Relaxed point defects in CaAlSnN3 (Pmc21)

Each is one defect in a periodic cell, named by the atoms that it adds and removes. Nearby atoms may have rearranged, and its site needn't be the most stable one. Unless it was free, the lattice is the bulk crystal's, which may come from another functional.

N in place of one Ca atom (Al16Ca15N49Sn16, charge -4, atomic moments summing to 0.6 μB), loosely relaxed in r2SCAN:
96
Lattice="0 12.0127 0 -10.5519 6.0064 0 0 6.0064 10.6971" pbc="T T T"
Sn -6.997 13.923 0.047
Sn -3.563 13.918 0.047
Al -1.684 5.082 0.13
Sn -7.204 7.996 0.102
Sn -3.354 7.989 0.102
Al -8.873 11.097 0.139
Al -1.68 11.093 0.14
Al -8.865 17.101 0.128
N -1.989 5.308 1.989
N -8.596 11.302 2.013
N -1.952 11.295 2.014
N -8.559 17.328 1.988
N -7.413 8.1 2.186
N -3.147 8.091 2.186
N -7.429 14.068 2.155
N -3.13 14.058 2.154
N 0 1.692 2.517
N -5.273 4.771 2.465
N -0.009 7.699 2.516
Ca -0.015 4.112 2.634
Ca -5.281 7.124 2.632
Ca -5.281 13.008 2.597
Ca -10.529 16.124 2.636
Sn -3.347 3.999 2.729
Sn -7.201 16.019 2.729
Al -8.86 6.988 2.805
Al -1.698 6.983 2.805
Sn -7.189 10.074 2.787
Sn -3.359 10.067 2.787
Al -8.863 12.988 2.818
Al -1.694 12.982 2.819
N -5.273 10.722 2.868
N -1.99 6.76 4.661
N -8.571 12.774 4.685
N -1.988 12.766 4.686
N -8.569 18.781 4.661
N -3.098 15.94 4.781
N -7.449 15.95 4.78
N -3.063 9.947 4.866
N -7.482 9.956 4.866
N -5.28 13.289 5.083
N -0.039 4.375 5.182
N -5.279 7.278 5.159
N -10.507 16.387 5.182
Ca -5.273 16.88 5.158
Ca -5.273 10.944 5.328
Ca -10.55 13.964 5.325
Ca -0.014 13.966 5.325
Al -1.737 5.074 5.483
Sn -7.206 8.01 5.481
Sn -3.351 8.004 5.482
Al -8.902 11.09 5.5
Al -1.646 11.085 5.501
Sn -7.18 14.033 5.525
Sn -3.379 14.026 5.527
Al -8.813 17.093 5.482
N -5.276 15.91 7.193
N -2.108 5.33 7.323
N -8.441 17.35 7.323
N -8.65 11.287 7.36
N -1.894 11.279 7.363
N -3.17 8.128 7.543
N -7.388 20.148 7.542
N -7.531 14.128 7.555
N -3.031 14.114 7.557
N -0.055 7.694 7.836
N -5.273 10.856 7.821
N -10.504 19.713 7.838
Ca -5.28 19.085 7.904
Ca -5.281 13.31 7.996
Ca -10.419 16.112 8.027
Ca -0.122 16.118 8.027
Al -1.736 6.982 8.173
Sn -7.208 10.113 8.172
Sn -3.339 10.108 8.173
Al -8.911 12.993 8.162
Al -1.645 12.989 8.163
Sn -7.027 16.145 8.245
Sn -3.523 16.138 8.246
Al -8.823 19.001 8.172
N -5.275 17.417 9.425
N -1.982 6.771 10.025
N -8.612 12.763 10.022
N -1.944 12.757 10.023
N -8.58 18.791 10.024
N -3.082 9.963 10.211
N -7.672 15.846 10.16
N -2.875 15.835 10.161
N -7.469 21.979 10.21
N -5.278 18.278 10.341
N -5.28 13.249 10.505
N -0.014 10.384 10.559
N -10.534 22.404 10.553
Ca -0.044 7.983 10.665
Ca -5.274 10.862 10.659
Ca -10.523 20.001 10.663

N in place of one Al atom (Al15Ca16N49Sn16, charge +2), loosely relaxed in r2SCAN:
96
Lattice="0 12.0127 0 -10.5519 6.0064 0 0 6.0064 10.6971" pbc="T T T"
N -10.225 10.833 0.012
Sn -3.298 1.964 0.135
Sn -7.092 7.837 0.051
Sn -3.397 7.961 0.114
Al -1.702 11.05 0.123
Al -8.878 17.022 0.128
Al -1.721 5.187 0.193
Sn -7.158 13.92 0.198
N -9.205 11.547 0.385
N -8.713 11.455 1.71
N -1.927 5.274 2.021
N -2.019 11.303 1.974
N -8.575 17.268 1.976
N -7.422 8.032 2.11
N -3.167 8.085 2.18
N -7.395 14.085 2.219
N -3.12 14.108 2.187
N -5.26 4.706 2.416
N -10.547 7.682 2.414
N -5.32 10.82 2.41
N -0.033 7.76 2.454
Sn -7.21 10.023 2.54
Ca -5.277 7.051 2.649
Ca -10.536 10.059 2.744
Ca -0.03 10.146 2.679
Ca -5.232 13.139 2.746
Sn -3.348 4.047 2.827
Al -8.874 6.944 2.771
Al -1.692 6.997 2.801
Sn -3.397 10.058 2.774
Al -1.68 12.979 2.786
Al -8.915 13.096 2.782
Sn -7.184 16.069 2.808
N -1.988 6.732 4.646
N -7.521 9.911 4.644
N -8.576 12.708 4.581
N -1.957 12.753 4.645
N -8.591 18.705 4.638
N -3.166 9.962 4.837
N -7.42 15.91 4.853
N -3.153 15.937 4.878
N -5.296 7.287 5.132
N -0.024 4.321 5.159
N -0.007 10.325 5.242
N -5.268 13.204 5.162
Ca -0.005 7.893 5.322
Ca -5.369 10.848 5.309
Ca 0.001 13.912 5.348
Sn -7.231 7.973 5.41
Sn -3.362 7.984 5.441
Al -8.878 11.034 5.412
Ca -5.296 16.926 5.376
Al -1.703 5.052 5.48
Al -1.709 11.071 5.465
Sn -7.189 13.94 5.46
Sn -3.357 13.958 5.481
Al -8.845 17.034 5.487
N -1.965 5.283 7.332
N -8.523 11.26 7.26
N -1.988 11.315 7.326
N -8.535 17.23 7.366
N -3.082 8.085 7.497
N -7.397 14.061 7.511
N -3.126 14.089 7.538
N -7.478 20.036 7.529
N -5.277 10.645 7.834
Ca -10.544 16.087 7.818
N -5.257 16.818 7.777
N -10.517 13.684 7.885
Ca -5.253 19.168 7.95
N -10.539 19.672 7.906
Ca -5.257 13.029 8
Ca -10.543 22.123 7.96
Al -1.667 6.956 8.143
Sn -3.318 10.03 8.125
Al -8.825 12.932 8.122
Sn -3.362 16.064 8.129
Al -8.909 18.882 8.111
Sn -7.221 9.988 8.15
Al -1.692 12.975 8.165
Sn -7.135 16.008 8.225
N -8.525 12.647 9.964
N -1.945 12.787 10.026
N -1.968 18.735 10.001
N -2.899 9.912 10.178
N -3.125 15.918 10.193
N -8.647 18.502 10.231
N -7.507 21.822 10.198
N -7.107 15.794 10.252
N -5.253 19.377 10.405
N -5.2 13.038 10.488
N -0.02 16.382 10.492
Ca -10.475 13.824 10.616
Ca -0.044 14.057 10.636
Ca -5.194 16.996 10.642
Ca -5.244 10.743 10.662

N in place of one Al atom (Al15Ca16N49Sn16, charge -2), loosely relaxed in r2SCAN:
96
Lattice="0 12.0127 0 -10.5519 6.0064 0 0 6.0064 10.6971" pbc="T T T"
N -0.129 4.239 0.03
Ca -5.277 4.82 0.059
Sn -7.097 7.943 0.125
Sn -3.337 7.971 0.14
Ca -5.24 10.941 0.095
Al -1.633 11.051 0.133
N -9.844 11.388 0.056
Ca -10.463 13.934 0.075
Al -8.794 17.057 0.097
Sn -3.275 1.954 0.152
Al -1.821 5.091 0.202
N -9.495 11.889 1.21
N -8.495 17.304 1.949
N -1.999 5.342 2.045
N -1.949 11.311 1.984
N -7.447 14.059 2.11
N -7.327 8.058 2.182
N -3.157 8.1 2.208
N -3.06 14.118 2.219
N -5.249 4.705 2.506
N -10.489 7.642 2.508
Ca -10.487 10.092 2.604
N -5.219 10.757 2.563
Ca -5.278 13.122 2.606
Ca -5.26 7.085 2.702
N -0.094 7.91 2.657
Sn -7.289 10.157 2.707
Al -8.99 13.091 2.668
Sn -7.181 15.999 2.745
Ca -10.505 16.247 2.681
Al -8.767 6.967 2.782
Sn -3.306 10.065 2.833
Al -1.644 12.976 2.821
Sn -3.323 4.049 2.867
Al -1.71 7.029 2.866
N -8.593 12.686 4.516
N -8.491 18.727 4.629
N -1.977 6.729 4.709
N -1.954 12.736 4.68
N -7.423 15.883 4.795
N -7.385 9.908 4.875
N -3.054 9.919 4.904
N -3.121 15.94 4.922
N -10.536 10.337 5.108
N -5.256 13.261 5.084
N -5.249 7.259 5.164
Ca -5.267 10.889 5.247
N -10.496 16.406 5.202
Ca -10.536 13.991 5.273
Ca -5.312 16.913 5.341
Ca -10.494 19.938 5.262
Al -8.84 11.029 5.424
Sn -7.202 13.915 5.395
Al -1.646 5.048 5.5
Sn -7.172 7.975 5.499
Sn -3.344 7.962 5.531
Al -1.633 11.069 5.525
Sn -3.347 13.957 5.502
Al -8.786 17.062 5.45
N -8.541 11.306 7.285
N -8.382 17.312 7.251
N -1.902 5.272 7.364
N -1.919 11.283 7.384
N -7.394 14.075 7.452
N -3.113 8.062 7.592
N -3.133 14.063 7.572
N -7.45 20.071 7.571
N -5.24 10.719 7.737
N -5.202 16.782 7.729
N -10.545 19.75 7.703
N -10.507 13.721 7.847
Ca -5.283 13.062 8.038
Ca -10.417 16.166 8.025
Ca -10.487 22.095 7.989
Sn -7.175 10.049 8.132
Al -8.826 12.978 8.125
Sn -3.322 16.061 8.145
Al -8.938 18.899 8.118
Ca -5.288 19.107 8.08
Al -1.621 6.966 8.17
Sn -3.326 10.049 8.152
Al -1.627 12.978 8.172
Sn -7.107 16.028 8.167
N -9.672 17.939 9.585
N -1.883 6.74 10.031
N -8.499 12.734 9.975
N -1.906 12.767 10.052
N -3.127 9.938 10.223
N -7.356 9.954 10.191
N -7.162 15.859 10.177
N -3.098 15.945 10.214
N -5.189 13.135 10.501
N -10.497 22.359 10.507
N -5.181 19.309 10.556
Ca -10.445 13.884 10.679
Sn -7.261 19.84 10.671

N in place of one Al atom (Al15Ca16N49Sn16, charge -4), loosely relaxed in r2SCAN:
96
Lattice="0 12.0127 0 -10.5519 6.0064 0 0 6.0064 10.6971" pbc="T T T"
N -9.935 10.078 0.047
Ca -10.49 13.918 0.027
Ca -5.403 4.895 0.101
Al -8.757 5.071 0.096
Al -1.967 5.057 0.115
Sn -3.28 7.944 0.125
Sn -7.146 8.265 0.115
Ca -5.301 10.845 0.067
Al -1.675 11.042 0.116
Sn -7.238 13.92 0.083
Sn -3.362 13.975 0.098
N -1.964 5.303 1.969
N -1.911 11.289 1.979
N -8.515 17.315 1.966
N -8.376 11.37 2.148
N -3.011 8.116 2.195
N -3.113 14.067 2.163
N -7.405 14.16 2.155
N -7.369 8.064 2.282
Ca -10.349 10.179 2.438
N -5.205 4.724 2.537
N -10.526 7.684 2.469
N -5.164 10.765 2.533
Ca -5.213 7.108 2.55
Ca -5.317 13.115 2.618
N -10.487 13.671 2.559
Ca -10.477 16.101 2.62
Sn -3.279 4.01 2.818
Al -8.829 6.986 2.793
Al -1.627 6.966 2.828
Sn -7.11 10.044 2.827
Sn -3.27 10.059 2.832
Al -1.65 12.972 2.789
Sn -7.155 16.083 2.81
Al -8.762 12.991 2.861
N -1.966 6.724 4.674
N -1.966 12.72 4.655
N -8.483 12.846 4.73
N -8.592 18.793 4.653
N -7.396 16.025 4.84
N -3.082 9.93 4.9
N -7.299 9.972 4.914
N -3.005 15.9 4.86
N -5.24 7.258 5.032
N -5.263 13.387 5.042
N -10.447 10.426 5.1
N -10.51 16.326 5.11
Ca -10.544 20.041 5.23
Ca -5.221 11.028 5.323
Ca -10.509 13.904 5.299
Ca -5.211 16.917 5.276
Sn -7.146 7.979 5.42
Al -1.591 5.049 5.469
Sn -3.357 7.957 5.482
Al -1.617 11.047 5.493
Al -8.762 11.122 5.452
Sn -3.342 13.955 5.512
Al -8.85 17.113 5.475
Sn -7.152 14.108 5.573
N -1.882 5.238 7.324
N -8.48 11.333 7.315
N -1.893 11.253 7.349
N -8.575 17.377 7.276
N -7.356 20.12 7.47
N -3.149 8.073 7.553
N -3.155 14.031 7.575
N -7.433 14.256 7.583
N -5.139 16.758 7.573
N -5.236 10.854 7.724
N -0.025 13.776 7.688
N -10.525 13.56 7.8
Ca -10.404 15.971 7.979
Ca -10.446 22.161 7.994
Al -1.672 6.928 8.123
Sn -7.121 10.064 8.101
Sn -3.357 10.082 8.131
Al -1.628 12.964 8.123
Sn -3.321 16.054 8.104
Al -8.886 19.047 8.076
Ca -5.307 19.015 8.061
Al -8.769 13.013 8.164
Ca -5.373 13.206 8.25
Sn -7.213 16.302 8.434
N -8.674 18.953 9.885
N -8.343 12.718 9.994
N -1.872 12.73 9.995
N -9.006 15.508 10.043
N -2.028 18.705 9.97
N -7.387 9.91 10.156
N -0.652 9.929 10.236
N -3.389 9.955 10.207
N -3.101 15.924 10.192
N -5.275 19.21 10.538
N -10.498 22.443 10.512
Ca -10.483 13.664 10.574
N -5.093 13.093 10.663

N in place of one Al atom (Al15Ca16N49Sn16, charge +1, atomic moments summing to 0.7 μB), loosely relaxed in r2SCAN:
96
Lattice="0 12.0127 0 -10.5519 6.0064 0 0 6.0064 10.6971" pbc="T T T"
Sn -3.297 1.965 0.131
Sn -7.087 7.83 0.066
Sn -3.389 7.957 0.115
Al -1.682 11.054 0.123
Al -8.881 17.029 0.12
Al -1.651 5.174 0.176
Sn -7.2 13.904 0.163
N -9.281 11.57 0.351
N -8.849 11.499 1.664
N -1.921 5.283 2.015
N -2.004 11.302 1.974
N -8.569 17.269 1.969
N -7.394 8.021 2.126
N -3.173 8.08 2.184
N -7.413 14.076 2.196
N -3.114 14.109 2.187
N -5.257 4.705 2.43
N -10.536 7.678 2.425
N -5.302 10.81 2.448
N -0.053 7.8 2.504
Sn -7.236 10.046 2.528
Ca -5.276 7.055 2.67
Ca -10.536 10.06 2.74
Ca -0.021 10.165 2.693
Ca -5.245 13.141 2.719
Sn -3.335 4.055 2.821
Al -8.854 6.947 2.771
Al -1.699 6.999 2.811
Sn -3.381 10.054 2.777
Al -1.673 12.98 2.784
Al -8.939 13.095 2.768
Sn -7.184 16.054 2.788
N -8.579 12.695 4.57
N -1.962 12.745 4.643
N -8.577 18.699 4.636
N -1.989 6.726 4.657
N -7.509 9.902 4.671
N -3.15 9.949 4.844
N -7.425 15.899 4.833
N -3.151 15.936 4.877
N -5.272 13.217 5.148
N -0.022 4.312 5.162
N -5.292 7.275 5.152
N -0.001 10.339 5.235
Ca -0.005 7.915 5.311
Ca -5.361 10.852 5.275
Ca -10.542 19.902 5.346
Sn -7.231 7.969 5.426
Al -8.874 11.025 5.42
Ca -5.305 16.913 5.375
Al -1.698 5.046 5.488
Sn -3.36 7.977 5.458
Al -1.701 11.067 5.474
Sn -7.2 13.934 5.457
Sn -3.356 13.957 5.478
Al -8.837 17.031 5.488
N -1.958 5.276 7.342
N -8.529 11.262 7.271
N -1.989 11.31 7.329
N -8.517 17.234 7.35
N -3.09 8.074 7.516
N -7.4 14.058 7.51
N -3.129 14.088 7.536
N -7.478 20.039 7.544
N -5.271 10.65 7.814
N -5.258 16.807 7.773
N -10.52 13.697 7.866
Ca -10.526 16.114 7.88
N -10.539 19.655 7.867
Ca -5.26 13.03 8
Ca -5.264 19.155 7.969
Ca -10.538 22.094 7.966
Sn -3.316 10.028 8.132
Al -8.836 12.937 8.125
Sn -3.364 16.062 8.138
Al -1.655 6.954 8.151
Sn -7.212 9.995 8.154
Al -1.689 12.974 8.165
Sn -7.143 16.01 8.236
Al -8.906 18.87 8.151
N -1.938 6.736 10.014
N -8.545 12.669 9.973
N -1.946 12.789 10.025
N -2.902 9.918 10.185
N -3.126 15.927 10.201
N -8.658 18.532 10.155
N -7.482 21.846 10.203
N -7.097 15.785 10.26
N -5.258 19.372 10.428
N -5.194 13.035 10.479
N -0.012 16.357 10.481
Ca -10.46 13.932 10.617
N -10.273 16.768 10.578
Ca -5.232 10.74 10.677
Ca -0.03 14.021 10.669
Ca -5.201 16.992 10.676

N in place of one Al atom (Al15Ca16N49Sn16, charge -1, atomic moments summing to 0.7 μB), loosely relaxed in r2SCAN:
96
Lattice="0 12.0127 0 -10.5519 6.0064 0 0 6.0064 10.6971" pbc="T T T"
Sn -7.222 13.778 0.046
Sn -3.228 1.968 0.144
Al -1.704 5.169 0.126
Sn -7.082 7.885 0.134
Sn -3.402 7.977 0.115
Ca -0.092 8.082 0.14
Ca -5.255 10.955 0.089
Al -1.648 11.083 0.124
Al -8.85 17.03 0.103
N -9.617 11.666 0.166
N -9.424 11.776 1.428
N -1.904 5.318 1.992
N -1.968 11.314 1.975
N -8.532 17.272 1.953
N -7.447 14.034 2.126
N -7.317 8.005 2.194
N -3.153 8.083 2.178
N -3.046 14.132 2.207
N -5.243 4.686 2.456
N -10.486 7.659 2.466
N -5.244 10.771 2.549
Ca -5.237 13.133 2.633
Ca -5.25 7.055 2.698
N -0.093 7.924 2.658
Ca -10.494 10.064 2.718
Sn -7.279 10.098 2.706
Al -8.986 13.118 2.734
Sn -7.181 15.998 2.737
Ca -10.538 16.265 2.744
Sn -3.299 4.07 2.817
Al -8.778 6.945 2.781
Al -1.703 7.017 2.842
Sn -3.334 10.054 2.804
Al -1.644 12.986 2.796
N -8.596 12.667 4.55
N -8.524 18.694 4.644
N -1.991 6.706 4.679
N -1.972 12.734 4.65
N -7.439 15.872 4.795
N -7.401 9.872 4.89
N -3.085 9.903 4.872
N -3.122 15.939 4.878
N -10.548 10.312 5.147
N -5.264 13.232 5.099
N -5.26 7.228 5.174
N -10.541 16.382 5.232
Ca -0.004 7.945 5.277
Ca -5.287 10.855 5.255
Ca -5.305 16.882 5.338
Ca -10.521 19.897 5.275
Al -8.844 11.001 5.448
Sn -7.202 13.909 5.417
Al -1.669 5.036 5.498
Sn -7.184 7.935 5.503
Sn -3.353 7.947 5.508
Al -1.69 11.068 5.495
Sn -3.359 13.965 5.474
Al -8.819 17.03 5.472
N -8.556 11.272 7.305
N -2.01 11.309 7.337
N -8.507 17.234 7.317
N -1.934 5.272 7.357
N -7.395 14.052 7.472
N -3.165 14.09 7.543
N -3.086 8.055 7.564
N -7.479 20.004 7.599
N -0.038 13.661 7.697
N -5.257 16.788 7.727
N -5.278 10.654 7.812
N -10.498 13.717 7.838
Ca -10.525 16.124 7.877
Ca -5.284 13.023 8.017
Ca -10.53 22.061 7.965
Sn -7.22 9.985 8.142
Sn -3.335 10.025 8.144
Al -8.825 12.951 8.132
Al -1.697 12.988 8.144
Sn -3.368 16.074 8.143
Al -8.98 18.874 8.09
Ca -5.264 19.115 8.057
Al -1.611 6.955 8.165
Sn -7.144 16.004 8.204
N -1.821 6.773 10.031
N -8.511 12.698 9.986
N -1.943 12.83 10.018
N -9.019 18.6 10.004
N -2.974 9.94 10.194
N -7.152 15.808 10.215
N -3.127 15.963 10.212
N -7.468 21.83 10.198
N -10.456 16.668 10.355
N -5.202 13.054 10.482
N -5.136 19.335 10.518
N -10.542 22.37 10.47
Ca -10.398 14 10.619
Ca -5.268 10.725 10.687

N in place of one Al atom (Al15Ca16N49Sn16, charge -3, atomic moments summing to 0.7 μB), loosely relaxed in r2SCAN:
96
Lattice="0 12.0127 0 -10.5519 6.0064 0 0 6.0064 10.6971" pbc="T T T"
Ca -5.395 4.961 0.047
Al -8.751 5.059 0.095
Al -1.935 5.075 0.131
Sn -3.302 7.971 0.127
Sn -7.198 8.243 0.098
N -9.895 9.951 0.126
Ca -5.273 10.864 0.06
Al -1.681 11.047 0.114
Sn -7.223 13.912 0.102
Sn -3.369 13.984 0.113
N -1.95 5.302 1.981
N -1.929 11.289 1.975
N -8.504 17.321 1.959
N -7.393 8.103 2.228
N -3.042 8.106 2.193
N -8.434 11.366 2.153
N -7.393 14.148 2.171
N -3.114 14.081 2.174
N -5.207 4.764 2.492
N -10.529 7.654 2.473
Ca -10.375 10.136 2.496
N -5.18 10.754 2.509
N -10.501 13.708 2.544
Ca -5.245 7.139 2.573
Ca -5.304 13.106 2.632
Ca -10.477 16.128 2.622
Sn -3.297 4.03 2.81
Al -8.824 6.987 2.785
Al -1.63 6.976 2.82
Sn -7.133 10.073 2.829
Sn -3.281 10.054 2.828
Al -1.658 12.969 2.794
Sn -7.14 16.085 2.788
Al -8.788 12.998 2.852
N -8.555 18.79 4.642
N -1.958 6.729 4.669
N -1.966 12.724 4.657
N -8.518 12.834 4.725
N -7.378 16.012 4.824
N -3.071 9.93 4.89
N -7.31 9.973 4.909
N -3.04 15.917 4.858
N -5.237 7.27 5.042
N -10.468 10.389 5.128
N -5.261 13.345 5.069
N -10.493 16.351 5.142
Ca -5.216 10.994 5.345
Ca -10.519 13.925 5.298
Ca -5.225 16.933 5.3
Ca -10.531 19.999 5.253
Sn -7.14 7.99 5.439
Al -1.607 5.049 5.465
Sn -3.349 7.961 5.479
Al -8.783 11.108 5.453
Al -1.618 11.055 5.495
Sn -3.341 13.964 5.496
Sn -7.159 14.084 5.529
Al -8.813 17.11 5.471
N -1.908 5.255 7.318
N -8.492 11.315 7.314
N -8.508 17.362 7.284
N -1.901 11.259 7.35
N -3.145 8.083 7.548
N -7.434 14.221 7.545
N -7.354 20.124 7.484
N -3.138 14.049 7.558
N -5.168 16.767 7.628
N -0.001 13.741 7.728
N -5.237 10.849 7.76
N -10.529 13.573 7.825
Ca -10.389 15.997 7.942
Ca -10.466 22.15 7.971
Al -1.681 6.937 8.126
Sn -7.131 10.063 8.12
Sn -3.348 10.081 8.141
Al -8.777 12.993 8.145
Al -1.631 12.964 8.129
Sn -3.324 16.059 8.108
Al -8.853 19.025 8.102
Ca -5.295 19.049 8.062
Ca -5.353 13.208 8.164
Sn -7.181 16.212 8.384
N -8.629 18.889 9.908
N -8.336 12.698 9.971
N -1.915 12.745 10
N -2.042 18.714 9.972
N -8.967 15.441 10.095
N -3.352 9.968 10.221
N -0.556 10.042 10.224
N -3.102 15.937 10.188
N -7.373 21.913 10.176
N -5.267 19.21 10.531
N -10.498 22.459 10.502
N -5.175 13.22 10.606
Ca -10.498 13.604 10.574
Ca -10.476 19.917 10.693

N in place of one Sn atom (Al16Ca16N49Sn15, charge +1), loosely relaxed in r2SCAN:
96
Lattice="0 12.0127 0 -10.5519 6.0064 0 0 6.0064 10.6971" pbc="T T T"
Al -1.675 5.059 0.126
Sn -3.265 7.906 0.12
Al -1.679 11.109 0.121
Sn -7.159 13.932 0.123
Sn -3.388 13.996 0.127
N -7.901 8.245 0.207
Al -8.975 11.033 0.168
Al -8.806 17.061 0.19
N -7.763 8.163 1.571
N -1.964 5.282 1.986
N -8.63 11.298 1.98
N -1.999 11.302 1.981
N -8.557 17.242 2.003
N -3.094 8.07 2.205
N -7.394 14.068 2.178
N -3.15 14.114 2.184
Ca -5.371 7.217 2.348
N -5.278 4.817 2.447
N -5.304 10.626 2.383
N -0.035 1.659 2.468
N -10.535 13.716 2.456
Ca -5.242 13.021 2.591
Ca -0.046 4.067 2.694
Al -8.951 6.899 2.711
Sn -7.239 10.053 2.694
Ca -0.024 10.092 2.679
Sn -3.378 4.073 2.797
Al -1.661 6.968 2.802
Sn -3.343 10.015 2.786
Al -8.875 12.986 2.801
Al -1.72 12.976 2.808
Sn -7.14 16.032 2.802
N -8.5 18.746 4.552
N -1.932 6.745 4.67
N -8.57 12.728 4.653
N -1.967 12.758 4.663
N -7.466 9.89 4.761
N -3.135 9.958 4.85
N -7.394 15.924 4.852
N -3.141 15.95 4.862
N -5.259 7.28 5.02
N -5.251 13.234 5.012
N -0.002 4.335 5.216
N -10.536 16.372 5.157
Ca -10.533 13.943 5.33
Ca -5.269 16.962 5.304
Ca -10.525 19.928 5.316
Sn -3.355 7.973 5.425
Ca -5.287 10.907 5.355
Sn -7.138 13.944 5.41
Al -8.834 17.054 5.441
Al -1.699 5.061 5.486
Sn -7.147 7.952 5.451
Al -8.87 11.065 5.482
Al -1.683 11.076 5.472
Sn -3.37 13.972 5.47
N -2.025 5.303 7.335
N -1.965 11.299 7.329
N -8.537 17.257 7.323
N -8.527 11.321 7.383
N -3.131 8.099 7.502
N -7.386 14.05 7.462
N -3.115 14.069 7.533
N -7.361 20.071 7.519
N -5.272 10.797 7.803
N -10.483 19.704 7.819
N -10.524 13.669 7.922
Ca -0.016 10.108 7.979
N -5.316 16.682 7.964
Ca -10.546 22.154 7.951
Sn -7.155 10.029 8.142
Sn -3.357 10.066 8.134
Al -8.813 13.045 8.129
Al -1.626 12.974 8.146
Al -8.821 18.945 8.135
Ca -5.23 19.051 8.09
Al -1.703 6.973 8.157
Ca -5.278 13.167 8.231
Sn -7.234 15.945 8.16
Sn -3.326 16.019 8.18
N -1.811 12.75 10.008
N -8.488 18.629 9.984
N -2.02 18.776 10.001
N -3.147 9.955 10.2
N -8.32 13.18 10.198
N -3.042 15.919 10.222
N -7.425 21.943 10.203
N -7.649 15.506 10.353
N -10.492 22.54 10.445
N -0.032 10.286 10.485
N -5.27 19.157 10.522
N -5.144 13.263 10.582
Ca -10.482 20.014 10.62
Ca -0.07 7.936 10.654
Ca -5.268 10.982 10.689
Ca -5.289 16.651 10.66

N in place of one Sn atom (Al16Ca16N49Sn15, charge -1), loosely relaxed in r2SCAN:
96
Lattice="0 12.0127 0 -10.5519 6.0064 0 0 6.0064 10.6971" pbc="T T T"
Ca -0.034 1.921 0.083
Al -8.809 5.111 0.121
Al -1.694 5.066 0.143
Sn -3.277 7.942 0.126
Al -1.672 11.106 0.124
Sn -7.164 13.944 0.061
Sn -3.388 13.982 0.084
Al -8.943 10.982 0.154
N -1.967 5.285 1.996
N -8.526 11.248 1.958
N -1.948 11.301 1.987
N -8.538 17.369 1.951
N -7.419 14.1 2.125
N -3.116 14.096 2.149
N -3.06 8.115 2.201
Ca -5.336 7.185 2.343
N -5.271 4.762 2.44
N -5.258 10.733 2.373
N -10.522 13.676 2.411
N -10.549 7.7 2.511
Ca -5.249 13.072 2.54
Ca -10.53 16.102 2.634
Ca -10.539 10.094 2.698
Al -8.855 12.953 2.745
Sn -7.184 16.079 2.746
Sn -3.362 4.046 2.776
Al -1.658 6.975 2.791
Sn -3.345 10.061 2.79
Al -1.676 12.978 2.811
Al -8.862 6.992 2.899
N -7.338 8.071 2.911
Sn -7.159 10.061 2.895
N -8.581 12.726 4.603
N -1.935 6.745 4.657
N -1.981 12.727 4.663
N -7.453 15.939 4.8
N -3.109 15.944 4.845
N -8.721 18.676 4.778
N -3.163 9.94 4.859
N -5.237 13.315 4.935
N -7.317 10.07 5.005
N -0.048 10.264 5.141
Sn -7.181 7.956 5.203
N -10.529 10.366 5.203
N -5.246 7.169 5.264
Ca -10.534 13.914 5.301
Sn -7.148 13.956 5.309
Ca -5.286 16.896 5.281
Sn -3.364 7.956 5.439
Ca -5.213 11.01 5.417
Ca -0.019 13.946 5.362
Al -1.679 5.066 5.473
Al -1.697 11.038 5.471
Al -8.838 11.083 5.511
Sn -3.358 13.977 5.46
Al -8.932 17 5.488
N -2.023 5.302 7.327
N -1.98 11.3 7.33
N -7.386 14.02 7.338
N -8.629 17.188 7.35
N -8.582 11.29 7.391
N -7.402 20.049 7.423
N -3.115 8.111 7.523
N -3.129 14.076 7.53
N -10.524 13.662 7.838
N -5.283 10.837 7.853
N -5.339 16.649 7.909
Ca -5.291 19.044 7.92
N -10.511 19.703 7.86
Sn -7.175 9.983 8.046
Ca -0.065 10.056 8.032
Al -8.815 13.012 8.021
Ca 0.001 16.138 7.976
Sn -3.375 10.072 8.145
Sn -7.26 15.907 8.071
Al -8.823 18.929 8.083
Al -1.685 6.979 8.153
Al -1.649 12.97 8.156
Ca -5.323 13.207 8.239
Sn -3.351 16.038 8.17
N -8.345 13.069 9.915
N -1.967 6.773 10.003
N -1.846 12.754 10.014
N -8.471 18.593 9.952
N -7.444 9.934 10.142
N -7.816 15.403 10.128
N -3.17 9.965 10.212
N -3.085 15.963 10.219
N -0.052 10.298 10.524
N -5.27 19.153 10.468
N -10.5 22.497 10.464
N -5.157 13.306 10.56
N -8.189 14.201 10.609
Ca -10.464 19.974 10.587
Ca -5.312 11.01 10.658
Ca -5.382 16.633 10.672
